Relaxed point defects in Mg3Bi2 (Ia-3)

Each is one defect in a periodic cell, named by the atoms that it adds and removes. Nearby atoms may have rearranged, and its site needn't be the most stable one. Unless it was free, the lattice is the bulk crystal's, which may come from another functional.

One Mg vacancy (Bi32Mg47), relaxed in r2SCAN:
79
Lattice="0 0 -13.5961 0 13.5961 0 13.5961 13.5961 -13.5961" pbc="T T T"
Mg 12.092 15.406 -25.485
Mg 11.86 21.94 -25.406
Bi 13.581 23.822 -23.975
Bi 10.39 13.592 -23.832
Mg 11.884 18.864 -22.21
Mg 12.138 25.487 -22.056
Mg 11.791 15.324 -21.933
Mg 8.58 22.14 -21.924
Bi 10.186 10.394 -20.406
Bi 10.18 17.203 -20.419
Bi 13.514 13.742 -20.242
Mg 8.593 15.349 -18.865
Mg 11.807 22.137 -18.875
Mg 5.241 8.615 -18.675
Mg 8.293 11.842 -18.69
Mg 12.108 18.584 -18.699
Mg 11.847 12.071 -18.586
Mg 5.028 15.114 -18.596
Mg 8.52 18.886 -18.607
Bi 6.789 17.009 -17.191
Bi 3.566 6.809 -17.012
Bi 9.994 13.611 -16.982
Bi 10.408 20.377 -17.008
Bi 6.821 10.18 -16.825
Mg 11.908 15.173 -15.46
Mg 5.066 12.059 -15.399
Mg 8.551 21.907 -15.418
Mg 1.822 15.326 -15.26
Mg 8.314 15.416 -15.317
Mg 5.249 18.609 -15.35
Mg 12.082 22.175 -15.334
Mg 11.914 18.582 -15.23
Mg 4.994 8.544 -15.14
Mg 8.568 11.876 -15.123
Bi 3.378 3.585 -13.623
Bi 6.798 6.814 -13.621
Bi 3.404 10.364 -13.557
Bi 6.793 13.607 -13.579
Bi 10.213 16.846 -13.613
Bi 13.585 20.385 -13.587
Bi 10.195 23.619 -13.613
Mg 1.783 8.521 -12.055
Mg 11.829 11.887 -12.112
Mg 4.977 15.34 -12.071
Mg 8.592 18.685 -12.088
Mg 1.522 4.998 -11.868
Mg 8.32 8.605 -11.879
Mg 5.064 5.274 -11.839
Mg 5.246 11.837 -11.844
Mg 1.721 12.105 -11.813
Mg 8.546 15.139 -11.818
Bi 6.792 17.008 -10.398
Bi 3.231 6.785 -10.188
Bi 3.553 13.637 -10.176
Bi 10.011 20.412 -10.2
Bi 0.025 3.386 -10.003
Bi 6.799 10.219 -10.022
Mg 5.054 8.362 -8.59
Mg 8.546 12.092 -8.604
Mg 1.535 8.61 -8.55
Mg 1.694 15.102 -8.468
Mg 5.182 15.528 -8.474
Mg 8.303 18.622 -8.543
Mg 1.85 5.035 -8.279
Mg 5.007 11.919 -8.322
Bi 6.817 13.663 -6.851
Bi 0.005 6.823 -6.832
Bi 6.779 6.817 -6.805
Bi 3.377 10.068 -6.808
Bi 3.257 16.746 -6.635
Mg 4.961 5.048 -5.324
Mg 1.763 11.983 -5.29
Mg 1.718 8.357 -5.019
Bi 0 10.212 -3.576
Bi 0.089 3.324 -3.392
Bi 3.259 13.558 -3.405
Mg 1.681 5.241 -1.854
Mg 1.591 11.819 -1.749
Bi 0.015 0.028 -0.044
